Relaxed structures: P-6m2 TaN(10-10) on Im-3m W(100)

5 cells of TaN(10-10) on 4 of W(100), with [2-423] along [001]; the film is strained by −1.9% and −3.6% in the plane and +1.3% along its normal. The learned potential PET-MAD placed the film on the substrate, for up to three pairs of terminations. DFT then relaxed up to 6 Å on each side of the interface, with the rest of the substrate held and the rest of the film rigid, and the same atoms of each slab alone.

The strained slab of P-6m2 TaN(10-10) alone (25 N and 25 Ta atoms), relaxed in r2SCAN+rVV10:
50
Lattice="6.3177 0 0 0 6.3177 0 0 0 24" pbc="T T F"
N 5.949 0.92 6.498
N 2.159 2.183 6.498
N 4.686 3.447 6.498
N 0.895 4.71 6.498
N 3.422 5.974 6.498
Ta 1.527 0.288 7.136
Ta 4.054 1.552 7.136
Ta 0.263 2.815 7.136
Ta 2.791 4.079 7.136
Ta 5.318 5.342 7.136
N 4.686 0.288 8.898
N 0.895 1.552 8.898
N 3.422 2.815 8.898
N 5.949 4.079 8.898
N 2.158 5.342 8.898
Ta 2.791 0.92 9.762
Ta 5.318 2.183 9.762
Ta 1.527 3.447 9.762
Ta 4.054 4.711 9.762
Ta 0.263 5.974 9.762
N 5.95 0.92 11.479
N 2.159 2.184 11.479
N 4.686 3.447 11.479
N 0.896 4.711 11.479
N 3.423 5.974 11.479
Ta 1.525 0.287 12.346
Ta 4.052 1.551 12.346
Ta 0.262 2.815 12.346
Ta 2.789 4.078 12.346
Ta 5.316 5.342 12.346
N 4.683 0.286 14.042
N 0.892 1.549 14.042
N 3.419 2.813 14.042
N 5.946 4.076 14.042
N 2.155 5.34 14.042
Ta 2.788 0.918 14.908
Ta 5.315 2.181 14.908
Ta 1.525 3.445 14.908
Ta 4.052 4.708 14.908
Ta 0.261 5.972 14.908
N 5.949 0.918 16.598
N 2.159 2.182 16.598
N 4.686 3.446 16.598
N 0.895 4.709 16.598
N 3.422 5.973 16.598
Ta 1.528 0.287 17.487
Ta 4.055 1.551 17.487
Ta 0.264 2.814 17.487
Ta 2.791 4.078 17.487
Ta 5.319 5.341 17.487
